Relaxed surfaces of Te3Ra5Sb4 (R-3m)

Miller indices refer to the conventional cell with roughly a = 5.1 Å, c = 67.6 Å. A slab's termination, or an adsorbate's site, needn't be the most stable one. Unless it was free, the lattice is the bulk crystal's, which may come from another functional.

A (01-12) slab (15 Ra, 12 Sb and 9 Te atoms), relaxed in r2SCAN+rVV10 with the first 20 atoms held:
36
Lattice="5.1106 0 0 0 22.81 0 0 0 31.7971" pbc="T T F"
Sb 2.555 16.691 12.349
Te 0 8.012 12.704
Ra 2.555 0.761 13.246
Ra 0 14.188 13.51
Ra 2.555 5.759 13.898
Ra 0 19.187 14.162
Te 2.555 11.935 14.704
Sb 0 3.257 15.06
Sb 2.555 16.666 15.321
Ra 0 9.687 15.899
Te 2.555 21.092 15.899
Sb 2.555 2.709 16.476
Sb 0 16.118 16.737
Te 2.555 7.44 17.093
Ra 0 0.188 17.635
Ra 2.555 13.616 17.899
Ra 0 5.186 18.287
Ra 2.555 18.614 18.551
Te 0 11.363 19.093
Sb 2.555 2.684 19.448
Sb 0 17.353 8.228
Ra 2.555 14.81 9.203
Ra 2.555 19.71 9.89
Te 0 12.538 10.354
Sb 0 17.263 10.981
Ra 2.555 10.264 11.589
Te 0 21.603 11.59
Sb 0 3.291 12.348
Sb 0 16.084 19.449
Ra 2.555 9.11 20.208
Te 0 20.582 20.207
Sb 0 2.112 20.816
Te 0 6.837 21.443
Ra 2.555 22.475 21.907
Ra 2.555 4.565 22.594
Sb 0 2.022 23.569

A (01-12) slab with Ra5Sb2Te3 beyond the crystal's formula (30 Ra, 22 Sb and 18 Te atoms), relaxed in r2SCAN+rVV10:
70
Lattice="5.1106 0 0 0 45.62 0 0 0 31.7971" pbc="T T F"
Sb 0 40.262 8.366
Ra 2.555 14.545 9.349
Ra 2.555 37.773 9.353
Ra 2.555 42.587 9.965
Ra 2.555 19.85 10.07
Sb 0 17.104 10.262
Te 0 12.419 10.363
Te 0 35.508 10.438
Sb 0 40.205 11.131
Te 0 21.61 11.596
Te 0 44.452 11.647
Ra 2.555 10.265 11.705
Ra 2.555 33.295 11.651
Sb 2.555 16.897 11.863
Sb 0 26.139 12.166
Sb 0 3.319 12.323
Sb 2.555 39.617 12.537
Te 0 31.03 12.628
Te 0 8.088 12.714
Ra 2.555 23.666 13.122
Ra 2.555 0.834 13.16
Ra 0 14.312 13.495
Ra 2.555 28.712 13.533
Ra 2.555 5.776 13.688
Ra 0 37.029 13.665
Ra 0 19.104 14.14
Ra 0 42.089 14.29
Te 2.555 12.048 14.734
Sb 0 26.297 14.884
Te 2.555 34.828 14.859
Sb 0 3.449 15.038
Sb 2.555 16.633 15.522
Sb 2.555 39.403 15.506
Te 2.555 21.053 15.775
Ra 0 9.687 15.899
Ra 0 32.497 15.899
Te 2.555 43.942 16.023
Sb 2.555 2.742 16.275
Sb 2.555 25.592 16.291
Sb 0 15.926 16.759
Te 2.555 30.167 16.938
Sb 0 38.698 16.913
Te 2.555 7.327 17.063
Ra 0 22.906 17.508
Ra 0 0.271 17.657
Ra 2.555 13.599 18.109
Ra 0 27.966 18.132
Ra 0 5.063 18.302
Ra 2.555 36.283 18.264
Ra 2.555 18.541 18.637
Ra 2.555 41.329 18.676
Te 0 11.287 19.083
Te 0 33.965 19.17
Sb 2.555 25.378 19.26
Sb 0 16.056 19.474
Sb 0 38.856 19.631
Sb 2.555 2.478 19.934
Ra 2.555 9.11 20.092
Ra 2.555 31.7 20.146
Te 0 20.543 20.15
Te 0 43.385 20.202
Sb 0 24.79 20.666
Te 0 6.956 21.434
Te 0 29.487 21.359
Sb 0 2.271 21.535
Ra 2.555 45.145 21.727
Ra 2.555 22.408 21.832
Ra 2.555 4.83 22.448
Ra 2.555 27.222 22.444
Sb 0 24.733 23.431

A (01-12) slab with Ra5Sb2Te3 beyond the crystal's formula (15 Ra, 10 Sb and 9 Te atoms), relaxed in r2SCAN+rVV10:
34
Lattice="5.1106 0 0 0 22.81 0 0 0 29.4744" pbc="T T F"
Ra 0 15.13 8.2
Ra 0 20.43 8.964
Sb 2.555 17.68 9.12
Te 2.555 12.991 9.193
Ra 0 10.846 10.546
Te 2.555 22.181 10.491
Sb 0 17.472 10.726
Sb 2.555 3.885 11.161
Te 2.555 8.665 11.55
Ra 0 1.447 12.025
Ra 2.555 14.89 12.333
Ra 0 6.353 12.522
Ra 2.555 19.717 13.064
Te 0 12.625 13.575
Sb 2.555 4.046 13.885
Sb 0 17.227 14.355
Ra 2.555 10.26 14.737
Te 0 21.665 14.737
Sb 0 3.293 15.12
Sb 2.555 16.474 15.59
Te 0 7.895 15.899
Ra 2.555 0.803 16.411
Ra 0 14.167 16.952
Ra 2.555 5.63 17.141
Ra 0 19.073 17.449
Te 2.555 11.855 17.924
Sb 2.555 16.635 18.313
Sb 0 3.048 18.748
Ra 0 9.674 18.929
Te 2.555 21.149 18.983
Te 2.555 7.529 20.281
Sb 2.555 2.839 20.354
Ra 0 0.089 20.511
Ra 0 5.39 21.275

A (01-12) slab with Ra2Te2 beyond the crystal's formula (32 Ra, 24 Sb and 20 Te atoms), relaxed in r2SCAN+rVV10:
76
Lattice="5.1106 0 0 0 45.62 0 0 0 31.7971" pbc="T T F"
Sb 0 40.249 8.355
Te 2.555 8.227 8.555
Ra 2.555 37.743 9.317
Ra 0 6.312 9.549
Ra 2.555 14.494 9.46
Ra 2.555 42.546 9.954
Ra 2.555 19.791 10.258
Te 0 35.483 10.404
Te 0 12.487 10.465
Sb 0 17.141 10.645
Sb 2.555 3.666 10.782
Sb 0 40.134 11.117
Ra 2.555 10.08 11.394
Te 0 21.674 11.617
Ra 2.555 33.279 11.624
Te 0 44.36 11.703
Sb 0 3.158 11.995
Sb 2.555 16.772 12.177
Sb 0 26.206 12.173
Sb 2.555 39.575 12.524
Te 0 31.039 12.627
Te 0 7.93 12.801
Ra 2.555 23.738 13.111
Ra 2.555 0.644 13.242
Ra 0 14.137 13.584
Ra 2.555 28.741 13.552
Ra 0 36.99 13.641
Ra 2.555 5.774 13.921
Ra 0 19.167 14.197
Ra 0 41.982 14.31
Te 2.555 11.927 14.679
Te 2.555 34.805 14.838
Sb 0 26.326 14.895
Sb 0 3.133 15.013
Sb 2.555 16.603 15.239
Sb 2.555 39.338 15.488
Te 2.555 21.144 15.767
Ra 0 9.687 15.899
Ra 0 32.497 15.899
Te 2.555 43.851 16.03
Sb 2.555 25.657 16.309
Sb 2.555 2.772 16.558
Sb 0 16.242 16.785
Sb 0 38.669 16.902
Te 2.555 30.19 16.959
Te 2.555 7.448 17.118
Ra 0 23.013 17.487
Ra 0 0.208 17.6
Ra 2.555 13.601 17.876
Ra 0 5.237 18.214
Ra 0 28.005 18.156
Ra 2.555 36.254 18.245
Ra 2.555 18.731 18.555
Ra 2.555 41.257 18.686
Te 0 11.445 18.996
Te 0 33.956 19.17
Sb 2.555 25.42 19.273
Sb 2.555 2.603 19.62
Sb 0 38.789 19.624
Sb 0 16.217 19.802
Te 0 20.635 20.094
Ra 2.555 31.716 20.173
Te 0 43.321 20.18
Ra 2.555 9.294 20.403
Sb 0 24.86 20.68
Sb 2.555 15.709 21.015
Sb 0 2.234 21.152
Te 0 6.888 21.332
Te 0 29.512 21.393
Ra 2.555 45.204 21.539
Ra 2.555 22.449 21.843
Ra 0 13.063 22.248
Ra 2.555 4.881 22.337
Ra 2.555 27.252 22.48
Te 2.555 11.148 23.242
Sb 0 24.746 23.442

A (01-12) slab with Ra7Sb2Te5 beyond the crystal's formula (32 Ra, 22 Sb and 20 Te atoms), relaxed in r2SCAN+rVV10:
74
Lattice="5.1106 0 0 0 45.62 0 0 0 31.7971" pbc="T T F"
Sb 0 40.268 8.395
Te 2.555 7.78 8.729
Ra 2.555 14.472 9.278
Ra 2.555 37.786 9.371
Ra 0 6.024 9.861
Ra 2.555 42.598 9.984
Ra 2.555 19.809 10.056
Te 0 12.431 10.33
Sb 0 17.078 10.266
Te 0 35.523 10.454
Sb 0 40.228 11.158
Ra 2.555 10.059 11.313
Te 0 21.606 11.563
Ra 2.555 33.307 11.657
Te 0 44.463 11.662
Sb 2.555 16.839 11.862
Sb 0 26.129 12.149
Sb 0 3.337 12.375
Te 0 31.036 12.623
Sb 2.555 39.622 12.557
Te 0 8.003 12.809
Ra 2.555 23.646 13.093
Ra 2.555 0.848 13.184
Ra 0 14.166 13.413
Ra 2.555 28.716 13.515
Ra 0 37.037 13.686
Ra 2.555 5.839 13.941
Ra 0 19.086 14.089
Ra 0 42.108 14.321
Te 2.555 11.955 14.606
Sb 0 26.31 14.862
Te 2.555 34.832 14.871
Sb 0 3.495 15.121
Sb 2.555 16.672 15.471
Sb 2.555 39.414 15.535
Te 2.555 21.042 15.754
Ra 0 9.687 15.899
Ra 0 32.497 15.899
Te 2.555 43.953 16.043
Sb 2.555 2.703 16.326
Sb 2.555 25.581 16.262
Sb 0 15.88 16.676
Te 2.555 30.163 16.926
Sb 0 38.685 16.935
Te 2.555 7.42 17.191
Ra 0 22.887 17.476
Ra 0 0.289 17.708
Ra 2.555 13.536 17.856
Ra 0 27.958 18.111
Ra 2.555 36.279 18.282
Ra 0 5.209 18.384
Ra 2.555 18.527 18.613
Ra 2.555 41.349 18.704
Te 0 11.372 18.988
Sb 2.555 25.373 19.24
Te 0 33.958 19.174
Sb 0 16.038 19.422
Sb 0 38.866 19.649
Sb 2.555 2.535 19.935
Te 0 20.532 20.136
Ra 2.555 31.688 20.14
Te 0 43.389 20.234
Ra 2.555 9.316 20.485
Sb 0 24.767 20.639
Te 0 29.472 21.343
Sb 0 2.297 21.531
Te 0 6.944 21.467
Ra 2.555 45.186 21.741
Ra 2.555 22.397 21.813
Ra 0 13.351 21.936
Ra 2.555 27.209 22.426
Ra 2.555 4.903 22.519
Te 2.555 11.594 23.068
Sb 0 24.727 23.402

A (01-12) slab with Ra2Sb2Te2 beyond the crystal's formula (12 Ra, 10 Sb and 8 Te atoms), relaxed in r2SCAN+rVV10:
30
Lattice="5.1106 0 0 0 22.81 0 0 0 29.0862" pbc="T T F"
Te 0 0.121 8.196
Sb 2.555 17.775 9.253
Ra 2.555 1.759 9.588
Ra 0 15.405 10.295
Ra 0 20.414 10.391
Sb 0 4.166 11.325
Te 2.555 13.206 11.38
Sb 2.555 18.023 11.963
Ra 0 10.93 12.418
Te 2.555 22.194 12.383
Sb 2.555 4.098 12.647
Sb 0 17.38 13.403
Te 2.555 8.695 13.491
Ra 0 1.252 13.947
Ra 0 6.455 14.409
Ra 2.555 14.637 14.678
Ra 2.555 19.841 15.139
Te 0 12.397 15.595
Sb 2.555 3.712 15.684
Sb 0 16.994 16.439
Ra 2.555 10.162 16.668
Te 0 21.709 16.703
Sb 0 3.069 17.123
Te 0 7.887 17.706
Sb 2.555 16.926 17.761
Ra 2.555 0.678 18.695
Ra 2.555 5.688 18.791
Ra 0 19.334 19.499
Sb 0 3.317 19.833
Te 2.555 20.971 20.89

A (01-12) slab with Ra4Sb2Te4 beyond the crystal's formula (14 Ra, 10 Sb and 10 Te atoms), relaxed in r2SCAN+rVV10:
34
Lattice="5.1106 0 0 0 22.81 0 0 0 31.4754" pbc="T T F"
Te 0 12.189 8.107
Ra 2.555 10.162 9.088
Te 0 7.821 10.433
Sb 2.555 16.941 10.536
Ra 0 14.057 10.861
Ra 2.555 5.82 11.635
Ra 0 18.966 12.077
Te 2.555 11.895 12.329
Sb 0 3.378 12.819
Sb 2.555 16.036 13.088
Ra 0 9.691 13.454
Te 2.555 20.821 13.655
Sb 2.555 2.479 13.81
Sb 0 16.237 14.578
Te 2.555 7.463 14.764
Ra 0 0.082 14.989
Ra 2.555 13.473 15.529
Ra 0 5.33 15.947
Ra 2.555 18.72 16.486
Te 0 11.339 16.711
Sb 2.555 2.565 16.897
Sb 0 16.323 17.666
Te 0 20.792 17.821
Ra 2.555 9.112 18.022
Sb 0 2.766 18.387
Sb 2.555 15.425 18.657
Te 0 6.907 19.147
Ra 2.555 22.646 19.399
Ra 0 12.982 19.84
Ra 2.555 4.746 20.615
Sb 0 1.861 20.94
Te 2.555 10.981 21.043
Ra 0 8.64 22.387
Te 2.555 6.613 23.369

A (01-12) slab with Ra6Te6 beyond the crystal's formula (16 Ra, 8 Sb and 12 Te atoms), relaxed in r2SCAN+rVV10:
36
Lattice="5.1106 0 0 0 22.81 0 0 0 31.4754" pbc="T T F"
Te 0 12.332 8.356
Ra 2.555 10.24 9.152
Te 0 21.581 9.641
Te 0 7.853 10.461
Ra 2.555 0.514 10.913
Ra 0 13.975 11.214
Ra 2.555 5.86 11.654
Ra 0 19.307 12.07
Te 2.555 11.865 12.472
Sb 0 3.099 12.611
Sb 2.555 16.52 12.897
Ra 0 9.638 13.531
Te 2.555 21.115 13.759
Sb 2.555 2.849 14.013
Sb 0 16.202 14.329
Te 2.555 7.415 14.788
Ra 0 0.261 15.278
Ra 2.555 13.613 15.541
Ra 0 5.19 15.934
Ra 2.555 18.541 16.198
Te 0 11.388 16.687
Sb 2.555 2.6 17.146
Sb 0 15.954 17.462
Te 0 20.497 17.716
Ra 2.555 9.165 17.944
Sb 0 2.282 18.579
Sb 2.555 15.703 18.864
Te 0 6.937 19.003
Ra 2.555 22.306 19.405
Ra 0 12.942 19.821
Ra 2.555 4.827 20.261
Ra 0 18.288 20.562
Te 2.555 10.949 21.015
Te 2.555 20.032 21.834
Ra 0 8.563 22.323
Te 2.555 6.471 23.12

A (01-12) slab with Ra10Te10 beyond the crystal's formula (30 Ra, 16 Sb and 22 Te atoms), relaxed in r2SCAN+rVV10:
68
Lattice="5.1106 0 0 0 45.62 0 0 0 31.4754" pbc="T T F"
Te 0 35.105 8.325
Te 0 12.398 8.383
Ra 2.555 33.008 9.147
Ra 2.555 10.291 9.165
Te 0 44.399 9.628
Te 0 7.872 10.454
Te 0 30.625 10.457
Ra 2.555 0.505 10.917
Ra 0 36.755 11.195
Ra 0 13.959 11.284
Ra 2.555 5.867 11.643
Ra 2.555 28.616 11.649
Ra 0 42.081 12.037
Ra 0 19.239 12.34
Te 2.555 34.634 12.433
Te 2.555 11.849 12.512
Sb 0 3.103 12.618
Sb 0 25.946 12.732
Sb 2.555 39.312 12.839
Sb 2.555 16.522 12.878
Ra 0 9.617 13.546
Ra 0 32.413 13.53
Te 2.555 21.088 13.7
Te 2.555 43.897 13.753
Sb 2.555 2.845 13.984
Sb 2.555 25.644 14.073
Sb 0 16.239 14.348
Sb 0 39.03 14.29
Te 2.555 7.393 14.794
Te 2.555 30.209 14.8
Ra 0 0.246 15.211
Ra 0 23.097 15.259
Ra 2.555 36.408 15.483
Ra 2.555 13.638 15.56
Ra 0 5.164 15.916
Ra 0 28.015 15.992
Ra 2.555 41.325 16.216
Ra 2.555 18.557 16.265
Te 0 11.41 16.682
Te 0 34.214 16.675
Sb 2.555 2.563 17.127
Sb 2.555 25.393 17.185
Sb 0 38.779 17.402
Sb 0 15.957 17.491
Te 0 20.526 17.722
Te 0 43.334 17.775
Ra 2.555 9.186 17.929
Ra 2.555 32.01 17.945
Sb 0 2.28 18.598
Sb 0 25.11 18.636
Sb 2.555 38.476 18.743
Sb 2.555 15.7 18.858
Te 0 6.953 18.963
Te 0 29.788 19.043
Ra 2.555 45.184 19.136
Ra 2.555 22.341 19.439
Ra 0 12.935 19.832
Ra 0 35.807 19.826
Ra 2.555 4.843 20.191
Ra 2.555 27.667 20.281
Ra 0 18.297 20.558
Te 2.555 10.931 21.021
Te 2.555 33.797 21.018
Te 2.555 20.023 21.848
Ra 0 8.511 22.31
Ra 0 31.415 22.328
Te 2.555 6.404 23.092
Te 2.555 29.317 23.15

A (01-12) slab with Ra4Te4 beyond the crystal's formula (14 Ra, 8 Sb and 10 Te atoms), relaxed in r2SCAN+rVV10:
32
Lattice="5.1106 0 0 0 22.81 0 0 0 31.4754" pbc="T T F"
Te 0 12.358 8.34
Ra 2.555 10.25 9.152
Te 0 7.839 10.45
Ra 0 13.928 11.243
Ra 2.555 5.822 11.639
Ra 0 19.193 12.326
Te 2.555 11.821 12.469
Sb 0 3.133 12.71
Sb 2.555 16.512 12.809
Ra 0 9.596 13.539
Te 2.555 21.053 13.715
Sb 2.555 2.831 14.035
Sb 0 16.21 14.302
Te 2.555 7.391 14.8
Ra 0 0.28 15.177
Ra 2.555 13.61 15.513
Ra 0 5.192 15.962
Ra 2.555 18.523 16.298
Te 0 11.411 16.675
Sb 2.555 2.593 17.174
Sb 0 15.972 17.441
Te 0 20.559 17.761
Ra 2.555 9.207 17.936
Sb 0 2.291 18.666
Sb 2.555 15.669 18.766
Te 0 6.982 19.006
Ra 2.555 22.419 19.149
Ra 0 12.981 19.836
Ra 2.555 4.874 20.233
Te 2.555 10.963 21.025
Ra 0 8.553 22.323
Te 2.555 6.444 23.135

A (01-12) slab with Sb4 beyond the crystal's formula (10 Ra, 12 Sb and 6 Te atoms), relaxed in r2SCAN+rVV10:
28
Lattice="5.1106 0 0 0 22.81 0 0 0 30.241" pbc="T T F"
Sb 0 16.974 8.273
Sb 2.555 16.8 9.539
Ra 0 14.139 10.863
Ra 0 19.081 11.468
Te 2.555 11.923 11.834
Sb 0 3.084 11.95
Sb 2.555 16.452 12.48
Ra 0 9.686 12.964
Te 2.555 20.928 13.018
Sb 2.555 2.924 13.187
Sb 0 16.262 14.089
Te 2.555 7.526 14.162
Ra 0 0.13 14.418
Ra 0 5.304 15.115
Ra 2.555 13.498 15.126
Ra 2.555 18.673 15.823
Te 0 11.276 16.079
Sb 2.555 2.54 16.152
Sb 0 15.878 17.054
Te 0 20.685 17.223
Ra 2.555 9.116 17.277
Sb 0 2.35 17.761
Sb 2.555 15.718 18.291
Te 0 6.879 18.407
Ra 2.555 22.531 18.773
Ra 2.555 4.663 19.378
Sb 0 2.002 20.702
Sb 2.555 1.829 21.968

A (01-12) slab with Ra6Sb6Te2 beyond the crystal's formula (16 Ra, 14 Sb and 8 Te atoms), relaxed in r2SCAN+rVV10:
38
Lattice="5.1106 0 0 0 22.81 0 0 0 32.559" pbc="T T F"
Ra 0 20.102 8.598
Sb 2.555 17.568 9.238
Te 2.555 22.13 9.845
Sb 2.555 4.041 10.495
Sb 0 17.046 10.471
Ra 0 1.385 11.322
Ra 2.555 14.783 11.847
Ra 0 6.035 12.004
Ra 2.555 19.653 12.469
Te 0 12.467 12.965
Sb 2.555 3.897 13.302
Sb 0 17.175 13.52
Te 0 21.654 14.073
Ra 2.555 10.455 14.276
Sb 0 3.19 14.543
Sb 2.555 16.707 15.002
Te 0 8.01 15.066
Ra 2.555 0.717 15.807
Ra 0 14.262 16.133
Ra 2.555 5.686 16.426
Ra 0 19.231 16.752
Te 2.555 11.937 17.493
Sb 0 3.241 17.557
Sb 2.555 16.757 18.016
Ra 0 9.492 18.283
Te 2.555 21.103 18.486
Sb 2.555 2.772 19.039
Sb 0 16.051 19.257
Te 2.555 7.48 19.594
Ra 0 0.294 20.09
Ra 2.555 13.912 20.555
Ra 0 5.165 20.712
Ra 2.555 18.562 21.237
Sb 2.555 2.902 22.088
Sb 0 15.907 22.064
Te 0 20.627 22.714
Sb 0 2.379 23.321
Ra 2.555 22.655 23.961

A (01-12) slab with Ra10Sb10Te2 beyond the crystal's formula (30 Ra, 26 Sb and 14 Te atoms), relaxed in r2SCAN+rVV10:
70
Lattice="5.1106 0 0 0 45.62 0 0 0 32.559" pbc="T T F"
Ra 0 20.071 8.403
Sb 2.555 17.415 9.069
Te 2.555 22.038 9.708
Sb 2.555 3.82 10.419
Sb 0 17.215 10.446
Sb 2.555 26.872 10.37
Sb 0 40.203 10.678
Ra 0 24.093 11.243
Ra 0 1.576 11.443
Ra 2.555 14.818 11.782
Ra 2.555 37.689 11.822
Ra 0 6.031 11.926
Ra 0 28.69 12.068
Ra 2.555 19.666 12.408
Ra 2.555 42.329 12.403
Te 0 12.5 12.965
Te 0 35.353 13.018
Sb 2.555 26.149 13.082
Sb 2.555 4.019 13.256
Sb 0 39.852 13.442
Sb 0 17.14 13.509
Te 0 44.518 13.879
Te 0 21.623 14.11
Ra 2.555 10.483 14.296
Ra 2.555 33.301 14.287
Sb 0 3.335 14.385
Sb 0 26.191 14.683
Sb 2.555 16.786 14.843
Te 0 8.002 15.022
Te 0 30.813 15.034
Sb 2.555 39.779 15.076
Ra 2.555 0.788 15.782
Ra 2.555 23.497 15.839
Ra 0 14.298 16.123
Ra 0 37.173 16.179
Ra 2.555 5.649 16.436
Ra 2.555 28.395 16.38
Ra 0 42.071 16.72
Ra 0 19.159 16.777
Te 2.555 11.946 17.537
Sb 0 25.788 17.483
Te 2.555 34.755 17.525
Sb 0 3.161 17.716
Sb 2.555 39.377 17.876
Sb 2.555 16.612 18.174
Ra 0 9.464 18.263
Ra 0 32.266 18.272
Te 2.555 43.945 18.449
Te 2.555 21.049 18.68
Sb 2.555 2.807 19.05
Sb 2.555 25.715 19.117
Sb 0 15.928 19.303
Te 2.555 30.214 19.541
Sb 0 39.418 19.477
Te 2.555 7.448 19.594
Ra 0 0.282 20.151
Ra 0 23.238 20.156
Ra 2.555 36.877 20.491
Ra 2.555 13.916 20.633
Ra 0 27.878 20.737
Ra 0 5.13 20.777
Ra 2.555 18.371 21.116
Ra 2.555 41.475 21.316
Sb 2.555 25.364 21.881
Sb 2.555 2.733 22.113
Sb 0 16.127 22.14
Sb 0 38.696 22.189
Te 0 43.53 22.851
Sb 0 2.532 23.49
Ra 2.555 45.497 24.156

A (01-12) slab with Ra4Sb4 beyond the crystal's formula (14 Ra, 12 Sb and 6 Te atoms), relaxed in r2SCAN+rVV10:
32
Lattice="5.1106 0 0 0 22.81 0 0 0 27.9314" pbc="T T F"
Sb 0 4.336 8.068
Sb 2.555 17.894 8.442
Ra 2.555 2.133 9.17
Ra 0 15.478 9.43
Ra 2.555 6.608 9.557
Ra 0 20.115 10.068
Te 2.555 13.139 10.677
Sb 0 4.625 10.89
Sb 2.555 17.899 11.237
Te 2.555 22.29 11.686
Sb 2.555 3.967 12.048
Ra 0 11.098 11.98
Sb 0 17.269 12.471
Te 2.555 8.592 12.67
Ra 0 1.398 13.533
Ra 2.555 14.853 13.841
Ra 0 6.24 14.09
Ra 2.555 19.695 14.399
Te 0 12.5 15.261
Sb 2.555 3.823 15.46
Sb 0 17.125 15.883
Ra 2.555 9.995 15.951
Te 0 21.613 16.246
Sb 0 3.194 16.694
Sb 2.555 16.468 17.041
Te 0 7.953 17.255
Ra 2.555 0.977 17.864
Ra 0 14.484 18.375
Ra 2.555 5.614 18.501
Ra 0 18.959 18.761
Sb 0 3.198 19.489
Sb 2.555 16.756 19.863
